Relaxed structures from a DFT study of a free-standing 1.43 nm thick (0001) film of MoP (P-6m2); 9 atomic layers, both faces Mo-terminated

They can include metastable forms, forms that only their symmetry keeps from distorting, and reference structures, such as a clean host or a free molecule. Many lattices were held, and may come from another functional.

A film (5 Mo and 4 P atoms), relaxed in PBEsol:
9
Lattice="3.2359 0 0 1.618 2.8024 0 0 0 27.7" pbc="T T F"
Mo 0 0 7.634
P 1.618 0.934 9.024
Mo 0 0 10.684
P 1.618 0.934 12.253
Mo 0 0 13.85
P 1.618 0.934 15.447
Mo 0 0 17.016
P 1.618 0.934 18.676
Mo 0 0 20.066

A film (5 Mo and 4 P atoms), relaxed in r2SCAN:
9
Lattice="3.2359 0 0 1.618 2.8024 0 0 0 27.7" pbc="T T F"
Mo 0 0 7.575
P 1.618 0.934 8.97
Mo 0 0 10.658
P 1.618 0.934 12.236
Mo 0 0 13.85
P 1.618 0.934 15.464
Mo 0 0 17.042
P 1.618 0.934 18.73
Mo 0 0 20.125
